Relaxed crystal structures

LiSnP (R-3m), relaxed in r2SCAN:
{"group": "R-3m", "cell": {"a": 4.09, "c": 25.703}, "sites": [["Li", "6c", 0, 0, 0.1979], ["Sn", "6c", 0, 0, 0.3784], ["P", "6c", 0, 0, 0.0973]]}

LiSnP (P63mc), relaxed in r2SCAN:
{"group": "P6_3mc", "cell": {"a": 3.826, "c": 11.606}, "sites": [["Li", "2a", 0, 0, 0], ["P", "2b", "1/3", "2/3", 0.1179], ["Sn", "2b", "1/3", "2/3", 0.7388]]}

LiSnP (P63mc), relaxed in r2SCAN:
{"group": "P6_3mc", "cell": {"a": 3.859, "c": 11.239}, "sites": [["Li", "2b", "1/3", "2/3", 0], ["P", "2a", 0, 0, 0.1182], ["Sn", "2b", "1/3", "2/3", 0.7408]]}

ErZn3P3 (P63/mmc), relaxed in r2SCAN:
{"group": "P6_3/mmc", "cell": {"a": 3.957, "c": 19.707}, "sites": [["Er", "2a", 0, 0, 0], ["Zn", "2c", "1/3", "2/3", 0.25], ["Zn", "4f", "1/3", "2/3", 0.6285], ["P", "2d", "1/3", "2/3", 0.75], ["P", "4f", "1/3", "2/3", 0.0835]]}

BaSr2(PO4)2 (R3m), relaxed in r2SCAN:
{"group": "R3m", "cell": {"a": 5.477, "c": 20.37}, "sites": [["Sr", "3a", 0, 0, 0], ["Ba", "3a", 0, 0, 0.2061], ["Sr", "3a", 0, 0, 0.7905], ["P", "3a", 0, 0, 0.4056], ["P", "3a", 0, 0, 0.5958], ["O", "3a", 0, 0, 0.3308], ["O", "3a", 0, 0, 0.6712], ["O", "9b", 0.1539, 0.8461, 0.57], ["O", "9b", 0.8462, 0.1538, 0.4313]]}
